Relaxed structures from a DFT study of P substituting for Al at the Σ7 (321)[-111] symmetric tilt grain boundary in CsCl-type RuAl

They can include metastable forms and reference structures, such as a clean host or a free molecule. Learned potentials proposed many of the starting structures, and made any amorphous part.

A slab (Al89PRu90, net moment 6.6 μB), relaxed in r2SCAN with the first 24 atoms held:
180
Lattice="8.6113 -6.4441 0 6.889 6.4441 0 0 0 36.19" pbc="T T F"
Al 6.046 -1.102 15.931
Al 11.212 -1.102 15.931
Al 7.768 5.342 15.931
Ru 3.434 -1.059 16.024
Ru 8.601 -1.059 16.024
Ru 13.768 -1.059 16.024
Ru 1.659 0.991 17.229
Ru 6.826 0.991 17.229
Ru 11.992 0.991 17.229
Al 7.652 -5.491 17.29
Al 4.207 0.953 17.29
Al 9.374 0.953 17.29
Ru 6.867 -3.093 17.421
Ru 12.033 -3.093 17.421
Ru 8.589 3.351 17.421
Al 4.282 -3.061 17.555
Al 9.449 -3.061 17.555
Al 6.005 3.383 17.555
Ru 3.332 -0.911 18.633
Ru 8.499 -0.911 18.633
Ru 13.665 -0.911 18.633
Al 5.945 -0.894 18.704
Al 11.111 -0.894 18.704
Al 7.667 5.55 18.704
Al 7.631 -5.663 6.506
Al 4.186 0.781 6.506
Al 9.353 0.781 6.506
Ru 1.624 0.767 6.578
Ru 6.791 0.767 6.578
Ru 11.957 0.767 6.578
Ru 5.245 -1.435 7.225
Ru 10.412 -1.435 7.225
Ru 6.968 5.009 7.225
Al 2.676 -1.514 7.281
Al 7.843 -1.514 7.281
Al 13.01 -1.514 7.281
Ru 8.778 -3.811 7.876
Ru 5.334 2.634 7.876
Ru 10.501 2.633 7.875
Al 6.173 -3.741 7.994
Al 11.34 -3.741 7.994
Al 7.895 2.703 7.994
Ru 3.468 0.365 8.843
Ru 8.635 0.365 8.843
Ru 13.802 0.365 8.843
Al 0.883 0.329 8.906
Al 6.05 0.329 8.906
Al 11.217 0.329 8.906
Ru 6.952 -1.952 9.628
Ru 12.119 -1.952 9.628
Al 4.36 -1.943 9.614
Al 9.526 -1.943 9.615
Al 6.082 4.501 9.615
Ru 8.674 4.492 9.628
Al 7.852 -4.229 10.344
Al 4.407 2.216 10.344
Al 9.574 2.216 10.344
Ru 10.421 -4.228 10.375
Ru 6.976 2.216 10.375
Ru 12.143 2.216 10.375
Al 2.618 -0.106 11.22
Ru 5.199 -0.101 11.215
Al 7.785 -0.106 11.22
Ru 10.366 -0.101 11.215
Al 12.952 -0.106 11.22
Ru 6.921 6.343 11.215
Ru 3.467 -2.402 12.016
Al 6.038 -2.399 12.049
Ru 8.634 -2.402 12.016
Al 11.204 -2.399 12.049
Ru 5.189 4.042 12.016
Al 7.76 4.045 12.049
Al 9.552 -4.683 12.733
Al 6.108 1.761 12.733
Al 11.274 1.761 12.733
Ru 6.961 -4.679 12.75
Ru 3.517 1.765 12.75
Ru 8.684 1.765 12.75
Ru 1.738 -0.558 13.602
Al 4.332 -0.571 13.589
Ru 6.904 -0.558 13.602
Al 9.499 -0.571 13.589
Ru 12.071 -0.558 13.602
Al 14.666 -0.572 13.589
Al 7.702 -2.863 14.444
Al 4.257 3.582 14.444
Al 9.424 3.582 14.444
Ru 5.109 -2.897 14.514
Ru 10.276 -2.897 14.514
Ru 6.831 3.547 14.514
Al 2.777 1.297 15.031
Al 7.944 1.297 15.031
Al 13.111 1.297 15.032
Ru 8.77 -5.151 15.141
Ru 5.326 1.294 15.142
Ru 10.492 1.294 15.141
Ru 8.639 -4.948 19.432
Ru 5.195 1.497 19.433
Ru 10.36 1.497 19.433
Al 2.628 1.493 19.51
Al 7.794 1.494 19.511
Al 12.96 1.494 19.508
Ru 10.236 -2.689 20.149
Ru 5.069 -2.687 20.15
Al 7.638 -2.705 20.17
Al 4.194 3.737 20.171
Al 9.361 3.737 20.172
Ru 6.791 3.756 20.151
Ru 1.689 -0.38 21.029
Al 4.284 -0.356 21.032
Ru 6.854 -0.377 21.028
Al 9.449 -0.357 21.026
Ru 12.022 -0.379 21.025
Al 14.617 -0.358 21.029
Ru 6.864 -4.507 21.829
Al 9.449 -4.522 21.835
Ru 3.42 1.936 21.834
Al 6.005 1.922 21.844
Ru 8.586 1.937 21.837
Al 11.172 1.923 21.839
Ru 3.397 -2.215 22.576
Al 5.972 -2.216 22.579
Ru 8.565 -2.214 22.571
Al 11.138 -2.219 22.581
Ru 5.121 4.227 22.574
Al 7.693 4.223 22.582
Ru 8.581 -6.36 23.433
Al 2.557 0.08 23.417
Ru 5.133 0.086 23.439
Al 7.719 0.08 23.418
Ru 10.298 0.086 23.428
Al 12.886 0.083 23.402
Ru 10.3 -4.067 24.21
Al 7.729 -4.044 24.203
Al 4.284 2.4 24.216
Ru 6.864 2.379 24.223
Al 9.454 2.402 24.216
Ru 12.031 2.385 24.212
Al 4.252 -1.774 24.983
Ru 6.842 -1.765 24.985
Al 9.42 -1.772 24.969
Ru 12.011 -1.747 24.981
Al 5.973 4.668 24.978
Ru 8.561 4.686 24.987
Ru 3.428 0.54 25.814
Ru 8.607 0.544 25.808
Ru 13.766 0.546 25.785
Al 0.857 0.562 25.845
Al 11.191 0.565 25.823
Al 6.025 0.552 25.852
Al 11.203 -3.61 26.54
Al 6.002 -3.6 26.593
Ru 8.599 -3.596 26.645
Ru 5.138 2.829 26.613
Al 7.723 2.825 26.615
Ru 10.298 2.835 26.613
Al 2.531 -1.289 27.343
Al 7.677 -1.27 27.315
Ru 10.291 -1.331 27.34
Al 12.883 -1.318 27.349
Ru 6.867 5.132 27.33
Ru 5.117 -1.3 27.356
Al 7.706 -5.536 28.16
Al 4.279 1.02 28.215
Al 9.461 0.966 28.224
Ru 12.069 1.004 28.248
Ru 6.91 0.988 28.315
Ru 1.667 1.101 28.328
P 9.546 -3.1 28.748
Al 4.385 -3.167 28.93
Ru 7.001 -3.189 28.94
Al 6.035 3.301 28.934
Ru 11.932 -3.095 28.967
Ru 8.638 3.332 28.979
Ru 8.647 -1.1 29.64
Al 7.665 5.573 29.649
Ru 3.381 -0.925 29.658
Al 6.006 -0.943 29.656
Ru 13.709 -0.929 29.689
Al 11.163 -0.791 29.674

A slab (Al89PRu90, net moment 7.6 μB), relaxed in r2SCAN with the first 24 atoms held:
180
Lattice="8.6113 -6.4441 0 6.889 6.4441 0 0 0 36.19" pbc="T T F"
Al 6.046 -1.102 15.931
Al 11.212 -1.102 15.931
Al 7.768 5.342 15.931
Ru 3.434 -1.059 16.024
Ru 8.601 -1.059 16.024
Ru 13.768 -1.059 16.024
Ru 1.659 0.991 17.229
Ru 6.826 0.991 17.229
Ru 11.992 0.991 17.229
Al 7.652 -5.491 17.29
Al 4.207 0.953 17.29
Al 9.374 0.953 17.29
Ru 6.867 -3.093 17.421
Ru 12.033 -3.093 17.421
Ru 8.589 3.351 17.421
Al 4.282 -3.061 17.555
Al 9.449 -3.061 17.555
Al 6.005 3.383 17.555
Ru 3.332 -0.911 18.633
Ru 8.499 -0.911 18.633
Ru 13.665 -0.911 18.633
Al 5.945 -0.894 18.704
Al 11.111 -0.894 18.704
Al 7.667 5.55 18.704
Al 7.631 -5.663 6.506
Al 4.186 0.781 6.505
Al 9.353 0.781 6.506
Ru 1.624 0.767 6.578
Ru 6.791 0.767 6.578
Ru 11.957 0.767 6.578
Ru 5.246 -1.435 7.225
Ru 10.413 -1.435 7.225
Ru 6.968 5.01 7.225
Al 2.677 -1.514 7.281
Al 7.844 -1.514 7.281
Al 13.011 -1.514 7.281
Ru 8.779 -3.811 7.876
Ru 5.334 2.633 7.876
Ru 10.501 2.633 7.876
Al 6.173 -3.741 7.994
Al 11.34 -3.741 7.994
Al 7.896 2.703 7.994
Ru 3.469 0.365 8.843
Ru 8.635 0.365 8.843
Ru 13.802 0.365 8.843
Al 0.883 0.329 8.906
Al 6.05 0.329 8.906
Al 11.217 0.329 8.906
Ru 6.952 -1.952 9.628
Ru 12.119 -1.952 9.628
Al 4.36 -1.943 9.615
Al 9.527 -1.943 9.614
Al 6.082 4.501 9.615
Ru 8.674 4.492 9.628
Al 7.852 -4.228 10.344
Al 4.407 2.216 10.344
Al 9.574 2.216 10.344
Ru 10.421 -4.228 10.375
Ru 6.976 2.216 10.375
Ru 12.143 2.216 10.375
Al 2.619 -0.106 11.22
Ru 5.199 -0.101 11.215
Al 7.785 -0.106 11.22
Ru 10.366 -0.101 11.215
Al 12.952 -0.106 11.22
Ru 6.921 6.343 11.215
Ru 3.467 -2.401 12.016
Al 6.038 -2.399 12.049
Ru 8.634 -2.401 12.016
Al 11.204 -2.399 12.049
Ru 5.189 4.043 12.016
Al 7.76 4.045 12.049
Al 9.552 -4.683 12.733
Al 6.108 1.762 12.733
Al 11.275 1.762 12.733
Ru 6.961 -4.679 12.75
Ru 3.517 1.765 12.75
Ru 8.684 1.765 12.75
Ru 1.738 -0.558 13.602
Al 4.333 -0.571 13.589
Ru 6.904 -0.558 13.602
Al 9.499 -0.571 13.589
Ru 12.071 -0.558 13.602
Al 14.666 -0.571 13.589
Al 7.702 -2.862 14.444
Al 4.257 3.582 14.444
Al 9.424 3.582 14.444
Ru 5.109 -2.897 14.514
Ru 10.276 -2.897 14.514
Ru 6.831 3.547 14.514
Al 2.778 1.297 15.032
Al 7.944 1.297 15.032
Al 13.111 1.297 15.032
Ru 8.771 -5.15 15.141
Ru 5.326 1.294 15.142
Ru 10.493 1.294 15.141
Ru 8.639 -4.948 19.431
Ru 5.197 1.497 19.433
Ru 10.361 1.496 19.433
Al 2.628 1.495 19.51
Al 7.795 1.492 19.511
Al 12.96 1.493 19.509
Ru 5.069 -2.689 20.15
Ru 10.235 -2.687 20.149
Ru 6.791 3.755 20.149
Al 7.638 -2.705 20.172
Al 4.194 3.739 20.172
Al 9.361 3.738 20.174
Ru 1.687 -0.378 21.025
Al 4.281 -0.359 21.024
Ru 6.854 -0.379 21.029
Al 9.448 -0.357 21.032
Ru 12.02 -0.377 21.028
Al 14.614 -0.359 21.027
Ru 6.863 -4.506 21.832
Al 9.448 -4.521 21.834
Ru 3.421 1.936 21.834
Al 6.007 1.924 21.845
Ru 8.586 1.935 21.835
Al 11.172 1.924 21.842
Ru 3.399 -2.215 22.577
Al 5.97 -2.218 22.584
Ru 8.563 -2.214 22.576
Al 11.137 -2.216 22.578
Ru 5.119 4.227 22.576
Al 7.694 4.226 22.577
Ru 8.576 -6.361 23.427
Al 2.55 0.076 23.412
Ru 5.122 0.086 23.426
Al 7.718 0.082 23.421
Ru 10.299 0.089 23.436
Al 12.889 0.086 23.412
Al 7.731 -4.055 24.209
Ru 10.313 -4.071 24.201
Al 4.289 2.393 24.218
Ru 6.868 2.391 24.223
Al 9.452 2.397 24.217
Ru 12.03 2.381 24.22
Al 4.255 -1.769 24.981
Ru 6.844 -1.77 24.991
Al 9.427 -1.766 24.972
Ru 12.02 -1.754 24.978
Al 5.976 4.672 24.978
Ru 8.566 4.684 24.985
Al 6.061 0.54 25.772
Ru 8.602 0.545 25.822
Ru 13.757 0.544 25.813
Al 0.85 0.558 25.813
Al 11.196 0.547 25.851
Ru 3.443 0.557 25.872
Al 11.132 -3.545 26.54
Al 5.99 -3.598 26.607
Ru 8.577 -3.593 26.591
Ru 5.122 2.785 26.63
Al 7.718 2.828 26.636
Ru 10.315 2.821 26.604
Al 2.505 -1.387 27.33
Al 12.865 -1.337 27.34
Ru 5.109 -1.238 27.346
Ru 6.844 5.156 27.334
Al 7.687 -1.287 27.359
Ru 10.284 -1.292 27.356
P 4.294 0.995 28.05
Al 7.805 -5.432 28.171
Ru 1.83 1.013 28.211
Al 9.431 1.013 28.223
Ru 6.725 1.013 28.299
Ru 12.104 0.991 28.321
Al 9.511 -3.173 28.924
Al 4.306 -3.097 28.938
Ru 3.512 3.173 28.917
Ru 6.891 -3.15 28.959
Ru 8.614 3.333 29.005
Al 6.088 3.38 28.971
Ru 13.698 -0.85 29.648
Ru 3.48 -0.696 29.565
Al 7.731 5.609 29.637
Al 11.135 -0.981 29.664
Al 6.02 -0.949 29.708
Ru 8.567 -0.924 29.674
